Relaxed surfaces of ZnS2AlAs3Ga2Mg (R3m)

Miller indices refer to the conventional cell with roughly a = 4.0 Å, c = 48.6 Å. A slab's termination, or an adsorbate's site, needn't be the most stable one. Unless it was free, the lattice is the bulk crystal's, which may come from another functional.

A (11-20) slab (6 Al, 18 As, 12 Ga, 6 Mg, 12 S and 6 Zn atoms), relaxed in r2SCAN:
60
Lattice="6.8812 0 0 2.2937 16.2683 0 0 0 24.2522" pbc="T T F"
As 2.226 3.832 6.88
As 6.821 7.082 6.867
As 2.176 13.797 6.878
S 4.597 10.769 7.055
S 4.644 0.827 7.287
Mg 6.684 9.569 7.476
Ga 2.032 6.183 7.577
Ga 4.279 12.936 7.591
Al 4.317 3.003 7.668
Zn 8.97 16.028 7.739
Al 1.266 3.156 9.028
Ga 5.864 6.475 9.039
Mg 3.461 9.852 9.027
Ga 8.105 13.078 9.017
As 3.543 7.266 9.117
S 8.053 10.725 9.14
Zn 3.485 0.046 9.175
S 1.224 0.84 9.244
As 5.858 3.984 9.195
As 5.804 13.895 9.175
As 2.382 3.951 11.07
Ga 2.386 6.452 11.15
As 6.96 7.274 11.1
S 4.616 10.733 11.075
As 2.316 13.863 11.085
Zn 0.054 0.028 11.195
S 4.66 0.845 11.157
Al 4.686 3.168 11.188
Mg 6.931 9.865 11.175
Ga 4.624 13.079 11.165
Zn 3.495 0.028 13.057
S 1.22 0.845 13.095
Al 1.246 3.168 13.064
Ga 5.827 6.452 13.102
Mg 3.49 9.865 13.078
Ga 8.064 13.079 13.087
As 5.823 3.951 13.182
As 3.519 7.274 13.152
S 8.056 10.733 13.177
As 5.756 13.863 13.167
S 4.665 0.84 15.008
Zn 0.045 0.046 15.077
As 2.418 3.984 15.057
As 6.983 7.266 15.135
S 4.613 10.725 15.112
As 2.363 13.895 15.077
Al 4.706 3.156 15.224
Ga 2.424 6.475 15.213
Mg 6.902 9.852 15.225
Ga 4.665 13.078 15.235
Zn 5.53 16.028 16.514
Al 0.877 3.003 16.584
Ga 5.472 6.183 16.676
Ga 7.72 12.936 16.662
Mg 3.244 9.569 16.777
S 1.203 0.827 16.965
S 8.037 10.769 17.197
As 5.667 3.832 17.372
As 3.38 7.082 17.385
As 5.617 13.797 17.374

A (0 1 -1 20) slab (6 Al, 18 As, 12 Ga, 6 Mg, 12 S and 6 Zn atoms), relaxed in r2SCAN with the first 20 atoms held:
60
Lattice="3.9729 0 0 0 28.1208 0 0 0 24.5196" pbc="T T F"
As 0 15.462 11.141
Al 1.986 14.071 11.162
Ga 1.986 19.71 11.183
As 0 21.124 11.195
Ga 1.986 2.927 11.309
As 0 4.324 11.297
Zn 1.986 8.533 11.284
S 0 9.924 11.263
Mg 1.986 25.428 11.316
S 0 26.885 11.388
As 1.986 12.655 13.131
Al 0 11.264 13.153
Ga 0 16.903 13.174
As 1.986 18.318 13.186
Ga 0 0.12 13.3
As 1.986 1.518 13.288
Zn 0 5.726 13.274
S 1.986 7.117 13.253
Mg 0 22.622 13.306
S 1.986 24.079 13.379
As 0 21.301 6.906
As 0 10.121 7.019
As 0 26.922 6.98
S 0 4.497 7.306
S 0 15.409 7.316
Al 1.986 20.14 7.564
Ga 1.986 8.956 7.698
Ga 1.986 25.753 7.66
Mg 1.986 3.287 7.762
Zn 1.986 14.391 7.865
Al 0 16.871 9.124
As 1.986 18.261 9.106
Ga 0 22.49 9.1
Mg 0 0.042 9.239
Zn 0 11.223 9.181
As 1.986 23.917 9.228
Ga 0 5.746 9.273
As 1.986 7.142 9.301
S 1.986 12.63 9.344
S 1.986 1.549 9.412
As 0 9.8 15.12
S 0 4.314 15.202
Al 1.986 8.391 15.214
Ga 1.986 14.079 15.2
As 0 15.478 15.184
Zn 1.986 2.887 15.29
Ga 1.986 25.438 15.349
As 0 26.854 15.313
Mg 1.986 19.728 15.417
S 0 21.24 15.36
Al 0 6.002 16.668
Ga 0 11.646 16.72
Zn 0 0.647 16.794
Ga 0 22.983 16.813
Mg 0 17.282 17.023
S 1.986 1.739 17.284
As 1.986 7.143 17.342
As 1.986 12.814 17.371
S 1.986 18.487 17.47
As 1.986 24.145 17.477

A (11-23) slab (6 Al, 18 As, 12 Ga, 6 Mg, 12 S and 6 Zn atoms), relaxed in r2SCAN with the first 24 atoms held:
60
Lattice="6.8812 0 0 -1.1469 16.3891 0 0 0 25.8486" pbc="T T F"
Al 4.587 2.119 10.706
As 2.294 2.9 10.801
Ga 2.294 5.374 11.104
As 0 6.196 11.204
Mg 0 8.765 11.518
S 4.587 9.661 11.627
Ga 4.587 11.987 11.911
As 2.294 12.779 12.008
Zn 2.294 15.185 12.302
S 0 15.967 12.397
Al 1.147 1.878 12.678
As 5.734 2.659 12.773
Ga 5.734 5.133 13.075
As 3.441 5.955 13.176
Mg 3.441 8.524 13.489
S 1.147 9.42 13.599
Ga 1.147 11.746 13.883
As 5.734 12.539 13.98
Zn 5.734 14.945 14.273
S 3.441 15.726 14.369
Al 4.587 1.637 14.65
As 2.294 2.419 14.745
Ga 2.294 4.893 15.047
As 0 5.715 15.147
As -0.198 6.509 6.945
S 4.49 10.148 7.591
Ga 1.891 6.374 7.808
As 2.119 13.18 7.774
Mg -0.322 8.957 7.882
Ga 4.232 12.278 8.36
S -0.016 16.361 8.535
As 5.539 2.985 8.574
Zn 2.037 15.304 8.876
Ga 5.913 5.35 9.097
Al 0.765 2.068 9.165
As 3.64 6.465 9.308
Mg 3.44 9.089 9.534
S 1.121 9.862 9.613
Ga 1.213 12.248 9.861
As 5.771 13.009 10.03
Zn 5.733 15.406 10.378
S 3.46 16.197 10.492
Mg -0.01 8.289 15.539
S 4.592 9.193 15.551
As 2.326 12.327 15.929
Ga 4.64 11.527 15.958
S 0.02 15.553 16.201
Zn 2.249 14.731 16.274
Ga 5.296 4.558 16.579
Al 1.265 1.469 16.838
As 5.745 2.174 16.75
Mg 3.211 7.893 17.08
As 3.202 5.352 17.298
Ga 0.787 11.18 17.367
S 1.098 8.959 17.61
Zn 5.523 14.321 17.613
Al 4.072 1.029 18.146
As 5.585 11.977 18.164
S 3.477 15.227 18.174
As 2.077 1.763 19.009

A (11-26) slab (6 Al, 18 As, 12 Ga, 6 Mg, 12 S and 6 Zn atoms), relaxed in r2SCAN with the first 22 atoms held:
60
Lattice="6.8812 0 0 2.2937 16.7464 0 0 0 25.7089" pbc="T T F"
Ga 4.587 9.846 10.83
As 2.294 10.622 11.019
Ga 5.734 2.903 11.179
As 3.441 3.708 11.376
Zn 2.294 12.976 11.594
S 6.881 13.741 11.781
Mg 3.441 6.222 11.99
S 1.147 7.098 12.204
Al 6.881 15.992 12.331
As 2.294 0.011 12.518
Ga 8.028 9.375 12.76
As 5.734 10.15 12.949
Ga 2.294 2.432 13.109
As 6.881 3.236 13.305
Zn 5.734 12.505 13.524
S 3.441 13.27 13.711
Mg 6.881 5.751 13.919
S 4.587 6.627 14.134
Al 3.441 15.521 14.261
As 8.028 16.286 14.448
Ga 4.587 8.904 14.689
As 2.294 9.679 14.879
As 3.328 4.457 7.161
As 3.354 11.335 7.377
S 7.07 14.43 8.037
Ga 5.39 4.249 8.062
S 1.124 8 8.164
As 2.253 0.777 8.322
Mg 3.179 6.797 8.337
Zn 2.271 13.336 8.274
Ga 1.563 10.196 8.709
Al 6.642 16.47 8.832
As 5.484 11.042 8.886
Ga 2.525 3.083 9.16
As 7.143 4.212 9.556
Zn 5.752 13.287 9.704
Mg 6.926 6.861 10.016
S 3.551 14.235 10.02
S 4.567 7.514 10.221
Al 3.551 16.508 10.321
As 5.809 0.504 10.559
Ga 5.786 1.92 15.117
As 3.471 2.773 15.242
Zn 2.293 12.046 15.46
S 6.917 12.879 15.511
Mg 3.356 5.26 15.891
S 1.072 6.13 16.086
Al 6.99 15.106 16.399
As 4.588 15.837 16.416
Ga 1.873 1.503 16.539
Ga 1.347 8.39 16.732
Zn 5.497 11.637 16.827
As 5.796 9.235 16.923
As 6.656 2.153 17.406
Mg 6.471 4.712 17.409
S 3.441 12.334 17.474
Ga 3.781 7.999 17.735
Al 2.92 14.539 17.661
S 4.373 5.806 18.034
As 7.781 15.075 18.608
